Relaxed surfaces of Sr5Zn6 (Cmmm)

Miller indices refer to the conventional cell with roughly a = 4.6 Å, b = 32.2 Å, c = 4.5 Å. A slab's termination, or an adsorbate's site, needn't be the most stable one. Unless it was free, the lattice is the bulk crystal's, which may come from another functional.

A (010) slab (Sr5Zn6), relaxed in r2SCAN with the first 3 atoms held:
11
Lattice="4.5901 0 0 0 4.534 0 0 0 28.5309" pbc="T T F"
Zn 0 2.267 12.525
Zn 2.295 2.267 13.811
Sr 0 0 14.836
Sr 0 0 7.703
Zn 2.295 2.267 8.795
Zn 0 2.267 9.994
Sr 2.295 0 11.272
Sr 2.295 2.267 17.414
Zn 0 0 18.521
Zn 2.295 0 19.726
Sr 0 2.267 20.859
